Relaxed structures: InOCl on ZrSe2

In the stack, the two sheets are strained by up to about 3% to share a cell.

The stack (Cl24In24O24Se28Zr14), relaxed in r2SCAN+rVV10:
114
Lattice="13.2626 0 0 3.3412 13.1126 0 0 0 26.0726" pbc="T T F"
Se 2.202 0 6.996
Se 8.832 0 6.996
Se 5.522 1.873 6.995
Se 12.151 1.874 6.995
Se 2.208 3.747 6.994
Se 8.841 3.746 6.994
Se 5.528 5.622 6.994
Se 12.16 5.621 6.994
Se 2.216 7.495 6.995
Se 8.848 7.495 6.995
Se 5.535 9.368 6.996
Se 12.167 9.368 6.996
Se 8.854 11.24 6.997
Se 15.487 11.24 6.996
Zr -0.001 0 8.568
Zr 6.632 0 8.568
Zr 3.319 1.873 8.565
Zr 9.951 1.874 8.566
Zr 6.64 3.746 8.564
Zr 13.269 3.747 8.564
Zr 3.326 5.62 8.564
Zr 9.96 5.619 8.564
Zr 6.646 7.493 8.566
Zr 13.278 7.493 8.567
Zr 3.334 9.366 8.568
Zr 9.966 9.366 8.568
Zr 6.653 11.239 8.569
Zr 13.284 11.239 8.569
Se 4.429 0.001 10.145
Se 11.057 0.001 10.136
Se 1.113 1.876 10.125
Se 7.748 1.874 10.141
Se 4.437 3.748 10.117
Se 11.066 3.745 10.137
Se 7.761 5.619 10.12
Se 14.385 5.615 10.135
Se 4.443 7.488 10.138
Se 11.081 7.491 10.132
Se 7.763 9.362 10.142
Se 14.398 9.365 10.142
Se 4.452 11.239 10.146
Se 11.082 11.238 10.143
Cl 6.94 0.169 13.459
Cl 1.698 1.257 13.472
Cl 9.71 2.354 13.459
Cl 4.46 3.445 13.479
Cl 12.479 4.543 13.459
Cl 7.221 5.633 13.476
Cl 1.985 6.731 13.462
Cl 9.987 7.819 13.467
Cl 4.751 8.916 13.462
Cl 12.759 10.004 13.461
Cl 7.515 11.099 13.461
Cl 15.533 12.186 13.463
In 0.311 0.168 15.275
In 8.324 1.262 15.27
In 3.076 2.354 15.278
In 11.093 3.448 15.272
In 5.845 4.541 15.278
In 13.858 5.634 15.272
In 8.613 6.727 15.276
In 3.364 7.819 15.272
In 11.378 8.913 15.273
In 6.133 10.005 15.272
In 14.147 11.097 15.272
In 8.897 12.191 15.271
O 4.318 0.716 15.89
O 12.333 1.809 15.888
O 7.085 2.901 15.888
O 1.836 3.995 15.888
O 9.853 5.087 15.889
O 4.604 6.18 15.89
O 12.619 7.273 15.889
O 7.372 8.366 15.889
O 15.386 9.458 15.888
O 10.138 10.551 15.888
O 4.892 11.643 15.89
O 12.906 12.736 15.889
O 6.941 0.17 16.643
O 1.693 1.263 16.646
O 9.709 2.356 16.643
O 4.461 3.448 16.647
O 12.476 4.541 16.644
O 7.23 5.634 16.646
O 1.979 6.726 16.643
O 9.996 7.819 16.645
O 4.748 8.912 16.644
O 12.763 10.004 16.644
O 7.516 11.097 16.644
O 15.531 12.19 16.644
In 10.949 0.716 17.261
In 5.702 1.81 17.262
In 13.717 2.902 17.262
In 8.467 3.994 17.262
In 3.221 5.088 17.261
In 11.236 6.18 17.261
In 5.988 7.273 17.261
In 14.004 8.366 17.262
In 8.756 9.458 17.262
In 3.507 10.55 17.262
In 11.522 11.644 17.26
In 6.275 12.736 17.261
Cl 4.319 0.715 19.069
Cl 12.332 1.808 19.07
Cl 7.085 2.901 19.071
Cl 1.838 3.997 19.07
Cl 9.851 5.087 19.069
Cl 4.605 6.18 19.069
Cl 12.621 7.271 19.069
Cl 7.372 8.364 19.07
Cl 15.386 9.457 19.071
Cl 10.14 10.553 19.07
Cl 4.89 11.644 19.07
Cl 12.907 12.737 19.069
